Relaxed surfaces of Hf2Nb2C3 (R-3m)

Miller indices refer to the conventional cell with roughly a = 3.2 Å, c = 30.7 Å. A slab's termination, or an adsorbate's site, needn't be the most stable one. Unless it was free, the lattice is the bulk crystal's, which may come from another functional.

A (10-17) slab with CO added as an adsorbate (C25Hf16Nb16O), relaxed in RPBE with the first 28 atoms held:
58
Lattice="6.4885 0 0 -1.6221 12.2529 0 0 0 22.6614" pbc="T T F"
C 1.621 3.22 6.414
C 4.865 3.22 6.414
C -0.002 12.11 6.379
C 3.243 12.11 6.379
Hf -0.001 1.618 6.506
Hf 3.243 1.618 6.506
Nb 1.62 10.747 6.474
Nb 4.865 10.747 6.474
Hf 0 4.827 6.629
Hf 3.244 4.827 6.629
C 1.622 6.607 6.594
C 4.866 6.607 6.594
Nb 0 8.005 6.895
Nb 3.244 8.005 6.895
Nb -0.002 12.179 8.684
Nb 3.242 12.179 8.684
C -0.001 1.419 8.757
C 3.243 1.419 8.757
Hf 1.621 3.103 8.822
Hf 4.865 3.103 8.822
C 0 4.731 8.859
C 3.244 4.731 8.859
Hf 1.622 6.353 9.001
Hf 4.867 6.353 9.001
C 0.001 8.061 9.031
C 3.245 8.061 9.031
Nb 1.624 9.575 9.173
Nb 4.868 9.575 9.173
Nb 0.003 1.397 11.017
Nb 3.232 1.416 10.996
C 1.618 2.914 11.142
C 4.866 2.927 11.145
Hf 0.006 4.618 11.163
Hf 3.243 4.626 11.152
C 1.622 6.247 11.298
C 4.865 6.251 11.292
Hf 0.001 7.875 11.325
Hf 3.243 7.879 11.333
C 1.632 9.573 11.401
C 4.86 9.571 11.399
Nb 0.001 11.062 11.471
Nb 3.256 11.073 11.511
Nb 1.631 2.982 13.323
Nb 4.865 2.995 13.263
C -0.047 4.42 13.52
C 3.233 4.382 13.539
Hf 1.614 6.162 13.518
Hf 4.867 6.154 13.515
Hf 1.63 9.358 13.642
Hf 4.864 9.353 13.647
C -0.003 7.748 13.733
C 3.24 7.742 13.727
C -0.011 11.003 13.685
Nb 0.044 0.222 13.812
Nb 3.164 0.22 13.814
C 3.271 11.081 13.803
C 1.819 1.345 14.842
O 0.728 1.974 15.205
